Relaxed crystal structures

SrPrEuNbO6 (P-1), relaxed in r2SCAN:
{"group": "P-1", "cell": {"a": 5.846, "b": 6.042, "c": 8.37, "alpha": 90.21, "beta": 90.45, "gamma": 89.99}, "sites": [["Sr", "2i", 0.0128, 0.5496, 0.7523], ["Pr", "1a", 0, 0, 0], ["Pr", "1h", 0.5, 0.5, 0.5], ["Eu", "2i", 0.4818, 0.0527, 0.7497], ["Nb", "1b", 0, 0, 0.5], ["Nb", "1e", 0.5, 0.5, 0], ["O", "2i", 0.1123, 0.0382, 0.2742], ["O", "2i", 0.1796, 0.2721, 0.5627], ["O", "2i", 0.2224, 0.3177, 0.9507], ["O", "2i", 0.2744, 0.8161, 0.5556], ["O", "2i", 0.3252, 0.777, 0.9376], ["O", "2i", 0.3983, 0.5456, 0.2266]]}

SrPrMn2O5F (P21), relaxed in r2SCAN:
{"group": "P2_1", "cell": {"a": 5.549, "b": 5.574, "c": 7.793, "beta": 89.68}, "sites": [["Sr", "2a", 0.7528, 0.035, -0.0037], ["Pr", "2a", 0.7584, 0.9715, 0.5042], ["Mn", "2a", 0.2454, -0.0072, 0.7499], ["Mn", "2a", 0.7602, 0.5202, 0.752], ["O", "2a", 0.7972, 0.5002, 0.0013], ["O", "2a", 0.6781, 0.523, 0.4991], ["F", "2a", 0.4616, 0.2975, 0.7761], ["O", "2a", 0.0294, 0.7294, 0.7076], ["O", "2a", 0.9713, 0.2297, 0.7084], ["O", "2a", 0.5346, 0.7951, 0.7702]]}

SrPrMn2As2N (I4mm), relaxed in r2SCAN:
{"group": "I4mm", "cell": {"a": 4.252, "c": 16.182}, "sites": [["N", "2a", 0, 0, 0.006], ["Mn", "4b", 0, 0.5, -0.0069], ["Pr", "2a", 0, 0, 0.1522], ["Sr", "2a", 0, 0, 0.8348], ["As", "2a", 0, 0, 0.6392], ["As", "2a", 0, 0, 0.3818]]}

SrPrTc2O5N (I222), relaxed in r2SCAN:
{"group": "I222", "cell": {"a": 5.561, "b": 5.579, "c": 7.969}, "sites": [["Sr", "2a", 0, 0, 0], ["Pr", "2c", 0, 0, 0.5], ["Tc", "4j", 0, 0.5, 0.2636], ["O", "2d", 0, 0.5, 0], ["O", "8k", 0.1927, 0.1915, 0.2583], ["N", "2b", 0.5, 0, 0]]}

SrPrTc2O5N (C2), relaxed in r2SCAN:
{"group": "I2", "cell": {"a": 5.561, "b": 5.616, "c": 7.938, "beta": 90.79}, "sites": [["Sr", "2a", 0, 0.495, 0], ["Pr", "2b", 0, 0.5106, 0.5], ["Tc", "4c", -0.0009, -0.0038, 0.2362], ["N", "2a", 0, 0.0178, 0], ["O", "2b", 0, 0.9433, 0.5], ["O", "4c", 0.1939, 0.2964, 0.2751], ["O", "4c", 0.8021, 0.6921, 0.2395]]}

SrPrFe2O5F (Imm2), relaxed in r2SCAN:
{"group": "Imm2", "cell": {"a": 5.506, "b": 7.978, "c": 5.536}, "sites": [["Sr", "2a", 0, 0, 0], ["Pr", "2b", 0, 0.5, 0.0352], ["Fe", "4d", 0, 0.2677, 0.5188], ["O", "2b", 0, 0.5, 0.6029], ["O", "8e", 0.2438, 0.2947, 0.2506], ["F", "2a", 0, 0, 0.4391]]}

Sr2Pr2FeGa2ReO12 (C2/c), relaxed in r2SCAN:
{"group": "C2/c", "cell": {"a": 11.052, "b": 11.181, "c": 7.764, "beta": 89.35}, "sites": [["Fe", "4a", 0, 0, 0], ["Ga", "4b", 0, 0.5, 0], ["Re", "4c", 0.25, 0.25, 0], ["Ga", "4d", 0.25, 0.25, 0.5], ["Pr", "4e", 0, 0.2528, 0.25], ["Pr", "4e", 0, 0.7465, 0.25], ["Sr", "8f", 0.2529, 0.0046, 0.2541], ["O", "4e", 0, 0.9614, 0.25], ["O", "4e", 0, 0.4652, 0.25], ["O", "8f", 0.2534, 0.2823, 0.2439], ["O", "8f", 0.131, 0.127, 0.0389], ["O", "8f", 0.1174, 0.8631, 0.9589], ["O", "8f", 0.1254, 0.6248, 0.0347], ["O", "8f", 0.1165, 0.3659, 0.9632]]}
